Relaxed point defects in CuIn2Mg4AgAlLiS10 (C2)

Each is one defect in a periodic cell, named by the atoms that it adds and removes. Nearby atoms may have rearranged, and its site needn't be the most stable one. Unless it was free, the lattice is the bulk crystal's, which may come from another functional.

Mg in place of one S atom (Ag4Al4Cu4In8Li4Mg17S39, charge +4), loosely relaxed in r2SCAN:
80
Lattice="11.2283 0 0.009 5.6037 0 11.4188 -2.8123 -13.7793 5.7049" pbc="T T T"
S 9.956 -1.363 1.365
S 4.308 -1.268 1.362
In 8.423 -5.498 2.811
Mg 5.736 -2.618 2.803
Mg 11.205 -2.797 2.879
In 3.063 -5.353 3.113
S 1.312 -6.932 4.047
S 6.867 -6.92 4.116
S 4.361 -9.604 4.168
S -1.399 -9.592 4.316
S 9.828 -4.176 4.313
S 7.024 -1.263 4.33
S 12.587 -1.349 4.279
S 4.424 -3.955 4.417
Li 11.277 -5.537 5.603
Cu 2.805 -13.672 5.693
Mg 0.025 -11.022 5.739
Mg 5.652 -10.982 5.721
Ag 2.854 -8.215 5.651
Li 5.636 -5.557 5.686
Mg 8.445 -2.702 5.659
Mg 2.889 -2.561 5.694
Cu 11.278 -0.022 5.693
Ag 8.372 -8.053 5.817
S 12.688 -4.117 6.942
S -1.45 -12.459 7.025
S 4.199 -12.417 7.043
S 9.844 -1.281 7.033
S 7.023 -4.131 7.074
S 4.309 -1.212 7.092
S 1.367 -9.584 7.182
S 6.906 -9.537 7.298
S 4.4 -6.943 7.251
S 10.112 -6.868 7.255
In 7.98 -6.105 8.013
Mg 11.616 -2.357 8.153
Mg 2.819 -11.051 8.508
Mg 8.441 -11.045 8.499
Al 11.33 -8.325 8.536
In 2.788 -5.513 8.476
Mg 5.591 -2.708 8.497
In 0.035 -13.673 8.606
In 5.702 -13.712 8.555
Al 5.489 -8.381 8.613
S 10.086 -9.734 9.759
S 4.261 -9.665 9.916
S 12.491 -6.902 9.854
S 4.102 -4.002 9.9
S 6.975 -1.334 9.938
S 6.814 -7.016 9.989
S 12.543 -1.237 10.027
S 1.549 -12.415 10.071
S 7.166 -12.38 10.071
Ag 8.62 -8.467 11.166
Li 5.316 -5.403 11.18
Cu 2.889 -13.733 11.426
Mg 11.291 -11.061 11.436
Mg 5.626 -11.032 11.391
Ag 2.774 -8.237 11.379
Mg 14.007 -2.611 11.39
Cu 5.678 -0.067 11.394
Li 11.418 -5.784 11.622
Mg 8.077 -2.331 11.747
Mg 7.037 -6.906 12.686
S 9.752 -12.407 12.758
S 4.151 -12.348 12.79
S 7.095 -4.301 12.803
S 12.625 -4.107 12.751
S 12.506 -9.565 12.939
S 4.422 -6.99 12.927
S 6.863 -9.501 12.961
S 9.805 -6.956 12.956
In 5.643 -13.664 14.261
In 11.286 -13.629 14.319
Mg 2.777 -10.983 14.27
Mg 8.457 -10.972 14.25
Al 11.205 -8.313 14.261
Al 5.473 -8.4 14.414
S 7.106 -12.34 15.747
S 12.772 -12.384 15.841

Mg in place of one S atom (Ag4Al4Cu4In8Li4Mg17S39, charge -2), relaxed in r2SCAN:
80
Lattice="11.2283 0 0.009 5.6037 0 11.4188 -2.8123 -13.7793 5.7049" pbc="T T T"
S 9.838 -1.384 1.322
S 4.296 -1.265 1.38
Mg 11.455 -2.644 2.704
In 2.782 -5.515 2.771
Mg 5.592 -2.831 2.787
In 8.403 -0.015 2.83
In 8.395 -4.891 3.515
S 4.124 -9.773 4.114
S -1.344 -9.574 4.078
S 6.578 -7.1 4.086
S 1.244 -6.943 4.072
S 4.118 -4.119 4.319
S 6.994 -1.421 4.307
S 12.621 -1.154 4.262
S 10.511 -3.753 4.591
Mg -0.096 -10.957 5.637
Mg 5.562 -11.034 5.641
Ag 2.718 -8.281 5.639
Ag 8.258 -8.216 5.574
Cu 5.623 -0.088 5.645
Li 5.681 -5.537 5.711
Mg 2.616 -2.714 5.696
Mg 8.611 -2.717 5.749
Li 11.371 -5.567 5.814
S -1.55 -12.375 6.997
S 4.127 -12.433 7.032
S 4.262 -1.395 7.012
S 9.939 -7.042 7.057
S 9.926 -1.188 7.116
S 1.239 -9.648 7.209
S 6.768 -9.601 7.195
S 4.219 -6.935 7.171
S 7.229 -4.18 7.164
S 12.543 -4.039 7.327
Al 11.142 -8.278 8.44
In 0.046 -13.635 8.494
Mg 2.767 -11.036 8.486
Mg 8.332 -10.959 8.485
Al 5.47 -8.282 8.509
Mg 5.68 -2.826 8.477
In 2.791 -5.503 8.597
In 8.641 -5.622 8.921
Mg 10.982 -2.649 8.852
S 4.2 -9.637 9.822
S 9.893 -9.608 9.795
S 6.605 -7.001 9.877
S 12.366 -6.936 9.882
S 7.034 -12.38 10.005
S 4.218 -4.101 10.026
S 6.905 -1.348 10.025
S 12.595 -1.188 9.999
S 1.521 -12.376 10.066
Mg 10.692 -5.259 10.888
Mg 8.765 -2.655 11.088
Mg 11.198 -10.972 11.332
Ag 8.251 -8.298 11.268
Mg 13.904 -2.73 11.337
Cu 8.409 -13.698 11.354
Mg 5.514 -11.011 11.351
Ag 2.901 -8.175 11.392
Cu 16.781 -0.018 11.39
Li 5.539 -5.56 11.478
S 12.286 -4.185 12.442
S 7.201 -4.056 12.587
S 4.057 -12.421 12.72
S 9.746 -12.361 12.705
S 9.878 -6.995 12.81
S 6.751 -9.592 12.897
S 12.416 -9.553 12.89
S 4.136 -6.756 13.075
Li 12.75 -6.529 13.119
In 11.26 -13.73 14.185
Mg 8.24 -11.082 14.152
Mg 2.75 -10.943 14.179
Al 5.468 -8.186 14.176
In 5.527 -13.753 14.262
Al 10.985 -8.43 14.269
S 12.714 -12.367 15.714
S 6.99 -12.4 15.767
Cu 8.376 -13.753 17.08

Mg in place of one S atom (Ag4Al4Cu4In8Li4Mg17S39, charge -4), relaxed in r2SCAN:
80
Lattice="11.2283 0 0.009 5.6037 0 11.4188 -2.8123 -13.7793 5.7049" pbc="T T T"
Cu 5.631 -0.022 0.045
S 4.149 -1.186 1.411
S 9.673 -1.47 1.5
In 2.859 -5.516 2.883
In 8.352 -5.48 2.898
Mg 11.191 -2.762 2.946
Mg 5.446 -2.688 2.865
S -1.218 -9.428 4.15
S 6.954 -6.991 4.243
S 1.29 -6.915 4.188
S 12.487 -1.305 4.337
S 4.175 -4.13 4.394
S 9.71 -4.066 4.391
S 6.824 -1.363 4.351
Mg 0.504 -10.837 5.184
Ag 2.779 -8.484 5.532
Li 11.192 -5.439 5.715
Mg 2.676 -2.646 5.775
Cu 10.98 -0.253 5.805
Cu 5.497 -0.041 5.759
Mg -1.703 -12.642 5.915
Ag 8.34 -8.477 5.933
Li 5.446 -5.797 5.898
Mg 8.356 -2.571 5.855
Mg 5.704 -10.548 5.998
S 5.023 -8.132 6.727
S 4.13 -12.255 7.003
S 6.956 -4.183 7.101
S 12.321 -3.903 7.063
S 4.207 -1.372 7.122
S 1.235 -9.634 7.197
S 9.937 -6.901 7.181
S 9.585 -1.146 7.405
S 7.477 -10.075 7.744
In 3.106 -5.522 7.923
In -0.318 -13.375 8.448
In 5.362 -13.736 8.514
Al 11.329 -8.117 8.494
Mg 2.83 -10.918 8.564
Al 5.958 -8.638 8.63
In 8.419 -5.511 8.565
Mg 5.443 -2.843 8.561
Mg 11.119 -2.588 8.648
Mg 8.647 -11.223 9.566
S 12.63 -6.773 9.668
S 4.398 -9.637 9.949
S 10.226 -9.39 9.948
S 6.89 -6.976 9.877
S 1.544 -12.408 10.002
S 4.153 -4.185 10.077
S 9.75 -4.112 10.099
S 6.753 -12.639 10.179
S 6.742 -1.48 10.159
S 12.55 -1.371 10.155
Cu 16.126 -0.567 11.089
Ag 2.79 -8.097 11.25
Li 11.291 -5.584 11.288
Mg 11.469 -10.923 11.399
Ag 8.465 -8.282 11.403
Li 5.603 -5.496 11.356
Mg 13.909 -2.864 11.388
Mg 5.452 -11.11 11.549
Mg 8.363 -2.681 11.5
S 9.394 -12.027 11.84
S 3.923 -12.413 12.86
S 6.808 -9.533 12.903
S 10.005 -6.905 12.937
S 4.314 -6.814 12.92
S 12.466 -4.151 12.876
S 6.987 -4.143 12.877
S 12.682 -9.51 12.97
Mg 8.646 -10.934 13.82
In 11.046 -13.339 14.236
Al 11.315 -8.231 14.235
Al 5.593 -8.136 14.205
Mg 2.805 -10.962 14.433
In 5.4 -13.288 14.815
S 10.062 -9.692 15.336
S 7.694 -12.272 15.545
S 12.945 -12.16 16.289

Mg in place of one S atom (Ag4Al4Cu4In8Li4Mg17S39, charge +3, atomic moments summing to 0.6 μB), loosely relaxed in r2SCAN:
80
Lattice="11.2283 0 0.009 5.6037 0 11.4188 -2.8123 -13.7793 5.7049" pbc="T T T"
S 9.95 -1.358 1.369
S 4.29 -1.289 1.359
Mg 5.734 -2.627 2.803
In 8.406 -5.51 2.865
Mg 11.201 -2.796 2.885
In 3.059 -5.384 3.089
S 1.317 -6.936 4.051
S 6.852 -6.935 4.138
S 4.354 -9.599 4.177
S -1.371 -9.658 4.298
S 9.818 -4.151 4.324
S 12.588 -1.342 4.283
S 7.016 -1.236 4.302
S 4.416 -3.972 4.396
Li 11.286 -5.529 5.607
Cu 2.795 -13.699 5.695
Mg 5.639 -10.969 5.741
Ag 2.865 -8.183 5.675
Li 5.661 -5.509 5.734
Mg 8.421 -2.665 5.662
Mg 2.906 -2.561 5.685
Cu 11.296 -0.002 5.69
Mg 0.05 -11.036 5.753
Ag 8.413 -8.17 5.791
S 12.713 -4.108 6.934
S -1.455 -12.451 7.032
S 4.185 -12.431 7.033
S 9.861 -1.26 7.026
S 6.991 -3.984 7.057
S 4.284 -1.178 7.091
S 1.414 -9.621 7.179
S 10.207 -6.889 7.199
S 6.886 -9.587 7.334
S 4.414 -6.935 7.276
In 7.838 -6.212 7.792
Mg 11.608 -2.377 8.144
In 5.707 -13.693 8.547
Mg 2.843 -11.057 8.525
Mg 8.458 -11.025 8.519
Al 11.368 -8.296 8.478
In 2.793 -5.515 8.482
Mg 5.583 -2.675 8.489
In 0.03 -13.673 8.598
Al 5.537 -8.344 8.669
S 10.131 -9.717 9.734
S 4.277 -9.673 9.924
S 12.528 -6.921 9.867
S 4.099 -3.984 9.905
S 6.96 -1.308 9.959
S 12.533 -1.251 10.022
S 1.54 -12.416 10.068
S 7.171 -12.377 10.075
S 6.763 -6.982 10.096
Ag 8.635 -8.405 11.057
Li 5.271 -5.411 11.214
Cu 2.883 -13.727 11.416
Mg 5.64 -11.021 11.406
Mg 11.29 -11.041 11.426
Ag 2.8 -8.249 11.395
Mg 13.999 -2.618 11.398
Cu 5.66 -0.047 11.407
Li 11.441 -5.813 11.624
Mg 8.071 -2.372 11.727
Mg 6.998 -6.932 12.635
S 4.153 -12.355 12.782
S 9.746 -12.379 12.761
S 7.069 -4.3 12.821
S 12.628 -4.12 12.764
S 12.508 -9.573 12.947
S 9.812 -6.98 12.947
S 6.871 -9.501 12.975
S 4.397 -6.998 12.98
In 5.642 -13.673 14.26
In 11.26 -13.617 14.321
Mg 2.773 -11 14.266
Mg 8.448 -10.958 14.264
Al 11.206 -8.313 14.268
Al 5.484 -8.413 14.435
S 7.113 -12.357 15.747
S 12.749 -12.377 15.845

Mg in place of one S atom (Ag4Al4Cu4In8Li4Mg17S39, charge -1, atomic moments summing to 0.4 μB), relaxed in r2SCAN:
80
Lattice="11.2283 0 0.009 5.6037 0 11.4188 -2.8123 -13.7793 5.7049" pbc="T T T"
S 9.815 -1.413 1.326
S 4.293 -1.281 1.368
Mg 11.405 -2.668 2.745
In 2.777 -5.533 2.809
Mg 5.603 -2.856 2.766
In 8.391 -0.008 2.82
In 8.37 -4.801 3.376
S 4.167 -9.749 4.138
S -1.343 -9.566 4.096
S 6.66 -7.057 4.065
S 1.239 -6.956 4.104
S 4.141 -4.13 4.316
S 6.959 -1.402 4.29
S 12.619 -1.189 4.272
S 10.426 -3.802 4.615
Mg -0.098 -10.966 5.642
Ag 8.302 -8.187 5.595
Cu 5.607 -0.065 5.644
Mg 5.582 -11.033 5.663
Ag 2.739 -8.281 5.663
Li 5.668 -5.561 5.694
Mg 2.662 -2.716 5.696
Mg 8.568 -2.674 5.729
Li 11.334 -5.602 5.821
S -1.554 -12.399 6.996
S 4.115 -12.419 7.032
S 4.253 -1.371 7.024
S 7.192 -4.159 7.125
S 9.9 -1.184 7.112
S 1.221 -9.633 7.203
S 6.815 -9.591 7.191
S 9.895 -6.984 7.168
S 4.251 -6.936 7.184
S 12.566 -4.079 7.294
In 0.03 -13.651 8.49
Mg 2.78 -10.991 8.493
Mg 8.339 -10.981 8.495
Al 11.132 -8.296 8.463
Al 5.55 -8.25 8.507
Mg 5.648 -2.814 8.474
In 2.804 -5.528 8.608
Mg 11.074 -2.638 8.706
In 8.635 -5.427 8.873
S 4.264 -9.601 9.813
S 9.888 -9.622 9.814
S 6.724 -6.927 9.839
S 12.401 -6.995 9.892
S 1.513 -12.377 10.038
S 7.035 -12.402 10.01
S 4.211 -4.109 10.032
S 6.91 -1.352 10.008
S 12.563 -1.201 9.994
Mg 10.655 -5.523 10.932
Mg 8.641 -2.649 11.188
Mg 11.205 -10.986 11.342
Ag 8.25 -8.299 11.27
Mg 13.88 -2.745 11.326
Cu 8.416 -13.707 11.356
Mg 5.532 -11.008 11.355
Ag 2.95 -8.223 11.436
Cu 16.775 -0.044 11.398
Li 5.555 -5.577 11.461
S 12.122 -4.161 12.277
S 7.173 -4.079 12.629
S 4.055 -12.412 12.715
S 9.733 -12.359 12.711
S 6.755 -9.578 12.903
S 12.437 -9.566 12.897
S 9.866 -7.037 12.853
S 4.155 -6.739 13.068
Li 12.757 -6.504 13.065
In 11.237 -13.717 14.19
Mg 2.756 -10.953 14.202
Mg 8.263 -11.04 14.169
Al 5.466 -8.181 14.183
In 5.525 -13.715 14.264
Al 11.05 -8.428 14.3
S 12.707 -12.395 15.725
S 7.002 -12.385 15.761
Cu 8.366 -13.738 17.085

Mg in place of one S atom (Ag4Al4Cu4In8Li4Mg17S39, charge -3, atomic moments summing to 0.3 μB), relaxed in r2SCAN:
80
Lattice="11.2283 0 0.009 5.6037 0 11.4188 -2.8123 -13.7793 5.7049" pbc="T T T"
S 9.8 -1.349 1.432
S 4.071 -1.12 1.463
In 8.326 -5.523 2.83
In 2.863 -5.499 2.854
Mg 11.198 -2.78 2.886
Mg 5.419 -2.65 2.851
S -1.218 -9.446 4.131
S 6.941 -7.032 4.195
S 1.298 -6.907 4.157
S 9.733 -4.132 4.307
S 12.536 -1.393 4.309
S 6.842 -1.343 4.316
S 4.218 -4.158 4.378
Mg 0.278 -10.816 5.48
Ag 2.83 -8.386 5.523
Cu 2.719 -13.776 5.748
Li 11.204 -5.47 5.701
Mg 8.327 -2.71 5.705
Cu 11.076 -0.263 5.651
Cu 5.499 -0.047 5.734
Mg 2.739 -2.69 5.767
Mg 5.66 -10.575 5.945
Ag 8.365 -8.489 5.924
Li 5.462 -5.827 5.88
Mg 8.994 -11.814 6.67
S 5.131 -8.193 6.664
S 4.091 -12.264 6.962
S 6.949 -4.198 7.088
S 12.441 -4.012 7.053
S 4.225 -1.355 7.116
S 1.332 -9.519 7.237
S 9.939 -6.921 7.202
S 9.782 -1.393 7.167
S 7.501 -10.144 7.786
In 3.19 -5.585 8.009
In 5.386 -13.726 8.47
In -0.427 -13.335 8.51
Al 11.348 -8.088 8.55
Mg 5.502 -2.791 8.548
Mg 2.81 -10.945 8.57
Al 5.941 -8.635 8.631
In 8.407 -5.53 8.558
Mg 11.221 -2.758 8.652
S 12.625 -6.733 9.734
Mg 8.629 -11.218 9.765
S 4.383 -9.637 9.923
S 6.879 -6.997 9.87
S 1.52 -12.399 10.017
S 10.233 -9.396 9.975
S 6.918 -1.343 10.028
S 4.212 -4.082 10.091
S 9.737 -4.129 10.09
S 6.718 -12.647 10.215
S 12.455 -1.366 10.167
Cu 16.501 -0.362 11.173
Ag 2.774 -8.12 11.263
Li 5.602 -5.488 11.342
Li 11.292 -5.539 11.332
Mg 11.438 -10.946 11.429
Ag 8.468 -8.281 11.408
Mg 13.954 -2.756 11.385
Mg 5.436 -11.073 11.538
Mg 8.402 -2.629 11.483
S 9.375 -12.061 11.984
S 7.013 -4.13 12.814
S 3.963 -12.437 12.882
S 6.806 -9.539 12.887
S 10.011 -6.911 12.931
S 4.326 -6.837 12.882
S 12.5 -4.074 12.862
S 12.664 -9.542 12.971
Mg 8.459 -11.035 13.946
Al 11.262 -8.287 14.227
Al 5.6 -8.139 14.191
In 5.56 -13.715 14.279
In 11.044 -13.381 14.274
Mg 2.814 -10.935 14.418
S 9.976 -9.761 15.318
S 7.196 -12.38 15.598
S 12.968 -12.098 16.264

Mg in place of one Ag atom (Ag3Al4Cu4In8Li4Mg17S40, charge +1), loosely relaxed in r2SCAN:
80
Lattice="11.2283 0 0.009 5.6037 0 11.4188 -2.8123 -13.7793 5.7049" pbc="T T T"
S 4.285 -1.319 1.377
S 9.894 -1.332 1.384
In 8.447 -5.514 2.83
In 2.802 -5.553 2.859
Mg 11.24 -2.753 2.857
Mg 5.608 -2.75 2.859
S -1.344 -9.561 4.232
S 4.352 -9.62 4.174
S 1.256 -6.964 4.201
S 6.948 -6.997 4.235
S 4.208 -4.139 4.321
S 9.828 -4.136 4.333
S 6.942 -1.325 4.338
S 12.562 -1.32 4.336
Cu 2.805 -13.769 5.709
Mg 0.006 -11.046 5.712
Mg 5.604 -11.047 5.701
Ag 2.808 -8.314 5.71
Mg 8.419 -8.267 5.714
Li 5.601 -5.542 5.704
Li 11.241 -5.544 5.713
Mg 2.803 -2.698 5.706
Mg 8.418 -2.692 5.713
S -1.493 -12.418 7.051
S 4.13 -12.41 7.063
S 7.008 -4.135 7.093
S 12.629 -4.139 7.102
S 4.274 -1.321 7.084
S 9.898 -1.324 7.085
S 1.259 -9.62 7.24
S 6.954 -9.564 7.184
S 4.357 -6.959 7.212
S 9.892 -6.995 7.187
In 5.607 -13.754 8.565
In 0.002 -13.741 8.564
Mg 2.801 -11 8.556
Mg 8.43 -11.023 8.576
Al 5.621 -8.256 8.551
Al 11.216 -8.301 8.557
In 2.807 -5.553 8.554
In 8.392 -5.515 8.592
Mg 5.597 -2.749 8.565
Mg 11.23 -2.749 8.564
S 4.368 -9.617 9.833
S 9.936 -9.607 9.874
S 6.894 -6.977 9.905
S 12.471 -6.969 9.872
S 4.203 -4.145 10.03
S 9.827 -4.14 10.034
S 6.945 -1.33 10.039
S 12.554 -1.32 10.047
S 1.485 -12.404 10.065
S 7.091 -12.408 10.062
Cu 2.797 -13.771 11.419
Cu 8.416 -13.77 11.416
Mg 5.606 -11.014 11.414
Mg 11.221 -11.011 11.419
Ag 2.797 -8.325 11.368
Li 5.604 -5.567 11.415
Li 11.221 -5.576 11.42
Mg 8.415 -2.699 11.425
Mg 14.025 -2.7 11.419
Cu 5.607 -0.007 11.419
Ag 8.414 -8.322 11.467
S 4.125 -12.407 12.77
S 9.732 -12.403 12.767
S 7.009 -4.147 12.8
S 12.613 -4.141 12.809
S 4.319 -6.977 12.929
S 6.845 -9.621 12.998
S 12.506 -9.61 12.968
S 9.972 -6.966 12.969
In 5.607 -13.753 14.267
In 11.212 -13.742 14.27
Mg 2.787 -11.023 14.256
Mg 8.414 -11 14.275
Al 5.594 -8.257 14.28
Al 11.225 -8.301 14.283
S 7.086 -12.41 15.771
S 12.71 -12.418 15.781

Mg in place of one Cu atom (Ag4Al4Cu3In8Li4Mg17S40, charge +1), relaxed in r2SCAN:
80
Lattice="11.2283 0 0.009 5.6037 0 11.4188 -2.8123 -13.7793 5.7049" pbc="T T T"
Cu 5.616 0 0.005
S 9.834 -1.378 1.444
S 4.289 -1.327 1.377
In 2.807 -5.567 2.857
In 8.42 -5.577 2.864
Mg 5.616 -2.776 2.858
Mg 11.242 -2.808 2.903
S -1.273 -9.617 4.155
S 4.328 -9.599 4.152
S 1.259 -6.958 4.192
S 6.877 -6.973 4.198
S 9.815 -4.154 4.339
S 4.203 -4.135 4.319
S 6.936 -1.334 4.344
S 12.561 -1.323 4.338
Mg 0.044 -10.958 5.691
Mg 5.567 -10.96 5.722
Ag 2.808 -8.293 5.709
Ag 8.42 -8.315 5.715
Li 5.609 -5.562 5.696
Li 11.227 -5.561 5.723
Mg 2.803 -2.717 5.707
Mg 8.418 -2.714 5.712
Cu 5.613 0 5.714
Cu 11.224 0.001 5.712
S -1.432 -12.361 7.105
S 4.116 -12.41 7.054
S 7.021 -4.155 7.083
S 12.632 -4.136 7.104
S 4.277 -1.326 7.083
S 9.902 -1.334 7.08
S 4.353 -6.954 7.224
S 9.964 -6.97 7.226
S 1.283 -9.599 7.262
S 6.88 -9.617 7.259
Mg 5.596 -2.807 8.52
In 0.048 -13.773 8.607
In 5.556 -13.701 8.613
Mg 2.801 -10.982 8.564
Mg 8.403 -10.947 8.606
Al 5.608 -8.268 8.565
Al 11.229 -8.266 8.573
In 2.801 -5.567 8.557
In 8.418 -5.576 8.558
Mg 11.221 -2.776 8.565
S 4.34 -9.616 9.864
S 9.958 -9.6 9.885
S 6.873 -6.959 9.905
S 12.495 -6.959 9.911
S 9.83 -4.159 10.023
S 4.2 -4.127 10.026
S 7.007 -1.378 9.98
S 12.548 -1.326 10.046
S 1.495 -12.405 10.077
S 7.097 -12.411 10.073
Mg 5.606 -10.993 11.416
Mg 11.221 -11.001 11.42
Ag 2.809 -8.31 11.41
Ag 8.401 -8.311 11.425
Li 5.605 -5.554 11.414
Li 11.22 -5.573 11.421
Mg 8.459 -2.755 11.431
Mg 13.98 -2.752 11.413
Mg 5.608 -0.007 11.417
S 4.117 -12.411 12.759
S 9.721 -12.405 12.756
S 12.61 -4.159 12.82
S 7.01 -4.13 12.806
S 4.343 -6.959 12.928
S 9.946 -6.958 12.932
S 6.871 -9.618 12.969
S 12.482 -9.602 12.957
In 11.168 -13.775 14.226
In 5.658 -13.698 14.219
Mg 2.81 -10.949 14.225
Mg 8.413 -10.982 14.268
Al 5.604 -8.269 14.268
Al 11.213 -8.266 14.268
S 12.647 -12.362 15.727
S 7.1 -12.411 15.78

Al in place of one S atom (Ag4Al5Cu4In8Li4Mg16S39, charge +1), relaxed in r2SCAN:
80
Lattice="11.2283 0 0.009 5.6037 0 11.4188 -2.8123 -13.7793 5.7049" pbc="T T T"
S 4.291 -1.335 1.381
S 9.875 -1.284 1.382
In 2.776 -5.647 2.715
In 8.456 -5.555 2.821
Mg 5.597 -2.811 2.83
Mg 11.229 -2.719 2.842
In 8.283 -0.007 2.803
S 6.833 -6.975 4.047
S -1.317 -9.592 4.167
S 4.326 -9.537 4.173
S 1.334 -7.026 4.17
S 4.172 -4.239 4.217
S 9.816 -4.092 4.29
S 6.863 -1.344 4.33
S 12.56 -1.293 4.342
Li 5.631 -5.588 5.63
Li 11.359 -5.441 5.586
Mg 2.838 -2.717 5.633
Cu 2.81 -13.765 5.734
Cu 8.414 -13.727 5.74
Mg 5.602 -10.966 5.706
Ag 8.397 -8.193 5.682
Mg 8.414 -2.661 5.694
Mg -0.042 -10.909 5.78
Ag 2.766 -8.341 5.902
S 9.999 -6.75 7.039
S 6.967 -4.096 7.05
S -1.482 -12.389 7.102
S 4.069 -12.324 7.06
S 12.718 -4.1 7.094
S 4.254 -1.323 7.071
S 9.876 -1.311 7.122
S 6.985 -9.634 7.246
S 4.507 -6.982 7.263
S 1.075 -9.488 7.445
In 8.462 -5.45 8.446
In 0.013 -13.758 8.549
In 2.98 -5.47 8.515
Mg 8.317 -11.146 8.596
Mg 2.753 -10.873 8.568
Al 5.751 -8.322 8.593
Mg 5.653 -2.682 8.554
Mg 11.267 -2.748 8.554
In 14.055 -0.025 8.644
Al 11.135 -7.878 8.659
S 4.379 -9.574 9.868
S 7.258 -7.145 9.938
S 12.659 -6.756 9.895
S 1.454 -12.367 10.041
S 4.359 -4.115 10.045
S 9.82 -4.103 10.006
S 6.935 -12.493 10.108
S 6.944 -1.273 10.069
S 12.559 -1.347 10.101
Al 9.323 -8.314 10.496
Ag 8.565 -10.556 11.216
Cu 2.742 -13.764 11.396
Cu 8.4 -13.733 11.433
Ag 2.81 -8.253 11.39
Li 5.73 -5.634 11.392
Li 11.265 -5.503 11.377
Mg 8.417 -2.683 11.401
Mg 14.086 -2.737 11.413
Mg 11.183 -11.136 11.479
Mg 5.462 -11.039 11.468
S 9.866 -7.137 12.639
S 4.046 -12.453 12.805
S 7.004 -4.126 12.775
S 12.649 -4.134 12.791
S 9.685 -12.456 12.904
S 12.483 -9.64 12.872
S 4.392 -6.962 12.917
S 6.833 -9.698 12.998
Al 11.183 -8.318 14.147
In 5.612 -13.698 14.308
Mg 2.767 -10.986 14.274
Al 5.596 -8.298 14.283
Mg 8.367 -10.989 14.416
S 12.683 -12.386 15.797
S 7.04 -12.384 15.883

Al in place of one S atom (Ag4Al5Cu4In8Li4Mg16S39, charge +3), loosely relaxed in r2SCAN:
80
Lattice="11.2283 0 0.009 5.6037 0 11.4188 -2.8123 -13.7793 5.7049" pbc="T T T"
Cu 0.015 -0.032 0.015
S 9.899 -1.329 1.41
S 4.291 -1.251 1.45
In 2.81 -5.551 2.859
In 8.407 -5.526 2.911
Mg 5.569 -2.753 2.907
Mg 11.169 -2.766 2.91
S -1.249 -9.615 4.147
S 4.351 -9.651 4.182
S 1.31 -7 4.162
S 6.823 -6.92 4.188
S 6.889 -1.31 4.349
S 12.514 -1.3 4.344
S 4.163 -4.148 4.371
S 9.775 -4.112 4.398
Ag 8.273 -8.457 5.532
Li 11.16 -5.678 5.472
Mg 2.807 -2.618 5.617
Mg -0.017 -11.056 5.689
Ag 2.792 -8.365 5.68
Li 5.595 -5.55 5.721
Mg 8.305 -2.692 5.729
Cu 2.785 -13.703 5.755
Mg 5.625 -11 5.76
Cu 5.559 -0.029 5.759
S -1.493 -12.435 7.067
S 4.148 -12.408 7.09
S 10.002 -7.096 7.134
S 6.908 -4.109 7.12
S 4.16 -1.317 7.123
S 9.766 -1.264 7.052
S 1.332 -9.72 7.231
S 4.343 -7.004 7.183
S 6.919 -9.591 7.287
S 12.484 -4.239 7.281
Mg 11.441 -2.261 8.334
Al 10.977 -5.537 8.443
Al 11.188 -8.521 8.469
In 5.595 -13.754 8.597
Mg 8.381 -11.054 8.577
Mg 2.845 -11.042 8.611
Al 5.664 -8.24 8.567
In 3.058 -5.588 8.632
Mg 5.548 -2.696 8.551
In 0 -13.642 8.65
In 8.358 -5.246 8.746
S 12.323 -6.849 9.738
S 9.91 -9.648 9.879
S 4.324 -9.537 9.854
S 6.873 -6.862 9.896
S 6.932 -1.293 9.968
S 1.486 -12.377 10.145
S 7.058 -12.413 10.095
S 4.217 -4.083 10.098
S 12.571 -1.239 10.115
Cu 8.388 -13.758 11.442
Mg 5.567 -10.994 11.404
Ag 8.342 -8.303 11.36
Mg 11.18 -11.012 11.458
Li 5.622 -5.533 11.452
Mg 13.998 -2.663 11.48
Ag 2.998 -8.493 11.641
Li 11.55 -5.896 11.83
Mg 8.049 -2.256 11.804
S 4.047 -12.375 12.743
S 9.698 -12.412 12.797
S 6.996 -4.119 12.829
S 12.602 -4.103 12.849
S 6.855 -9.61 12.935
S 9.875 -7.013 12.944
S 12.446 -9.569 12.961
S 4.349 -6.881 12.971
Al 5.61 -8.277 14.248
In 5.562 -13.608 14.253
In 11.239 -13.607 14.336
Mg 2.772 -10.953 14.269
Mg 8.383 -10.964 14.273
Al 11.167 -8.278 14.308
S 7.093 -12.41 15.772
S 12.752 -12.373 15.835
